Relaxed structures from a DFT study of the aqueous cleavage of the Si-C bond of Si(CH3)3-CH3 (a cluster model of a low-k organosilicate) by HF; 3 further explicit waters

They can include metastable forms and fragments. Learned potentials proposed many of the starting structures.

The reactants' complex (4 C, 1 F, 19 H, 3 O and 1 Si atoms, singlet), relaxed in B3LYP-D4 in a continuum of water:
28
pbc="F F F"
C -1.601 1.114 -0.852
Si -0.184 0.142 -1.61
C 1.287 1.285 -1.852
C 0.306 -1.265 -0.468
C -0.721 -0.556 -3.268
F 2.353 -0.153 2.836
O -1.431 -0.016 2.549
O 0.317 -2.026 3.269
O 0.728 1.541 2.268
H -1.956 1.898 -1.541
H -1.287 1.604 0.084
H -2.456 0.456 -0.619
H 2.144 0.747 -2.289
H 1.034 2.123 -2.524
H 1.614 1.714 -0.889
H 0.688 -0.88 0.491
H -0.554 -1.921 -0.25
H 1.098 -1.884 -0.923
H -1.017 0.25 -3.961
H -1.584 -1.234 -3.152
H 0.095 -1.127 -3.742
H 1.696 0.586 2.57
H -0.906 -0.823 2.772
H -1.852 -0.211 1.698
H 1.126 -1.496 3.118
H 0.375 -2.754 2.63
H 0.826 1.843 1.35
H -0.139 1.044 2.303

The products' complex (4 C, 1 F, 19 H, 3 O and 1 Si atoms, singlet), relaxed in B3LYP-D4 in a continuum of water:
28
pbc="F F F"
C 0.881 -1.989 1.165
Si 1.354 -0.197 1.196
C 2.253 0.355 -0.329
C 2.204 0.308 2.765
C -0.844 -0.901 -2.43
F -0.092 0.644 1.183
O -2.836 -0.372 1.025
O -3.45 1.258 -1.179
O -0.951 2.417 -0.892
H 0.27 -2.255 2.043
H 0.312 -2.231 0.254
H 1.789 -2.615 1.178
H 3.231 -0.152 -0.391
H 1.682 0.109 -1.238
H 2.433 1.442 -0.312
H 1.601 0.043 3.648
H 3.175 -0.21 2.847
H 2.395 1.393 2.783
H -1.823 -1.046 -2.911
H -0.42 0.061 -2.747
H -0.165 -1.716 -2.72
H -3.11 0.159 0.243
H -1.911 -0.114 1.165
H -0.595 1.85 -0.184
H -0.97 -0.899 -1.338
H -3.458 0.732 -1.993
H -0.387 2.228 -1.657
H -2.566 1.699 -1.172

An intermediate (4 C, 1 F, 19 H, 3 O and 1 Si atoms, singlet), relaxed in B3LYP-D4 in a continuum of water:
28
pbc="F F F"
C -0.537 1.654 -1.057
Si 0.953 0.606 -0.847
C 2.568 1.478 -0.896
C 0.944 -1.127 -1.443
C 1.123 0.346 1.633
F -1.611 -0.985 0.73
O -2.769 -1.418 -1.545
O -2.362 1.133 2.029
O -0.144 -2.92 1.644
H -0.518 2.509 -0.363
H -0.505 2.052 -2.088
H -1.463 1.08 -0.924
H 2.548 2.418 -0.325
H 3.393 0.84 -0.546
H 2.75 1.724 -1.959
H 0.001 -1.635 -1.202
H 1.795 -1.691 -1.034
H 1.055 -1.085 -2.543
H 1.232 1.435 1.69
H 0.698 -0.023 2.579
H 2.076 -0.163 1.449
H -0.731 -2.193 1.294
H -3.718 -1.318 -1.382
H -1.945 1.876 1.568
H -2.067 0.327 1.521
H 0.292 0.013 0.955
H -2.337 -1.245 -0.662
H -0.723 -3.691 1.722
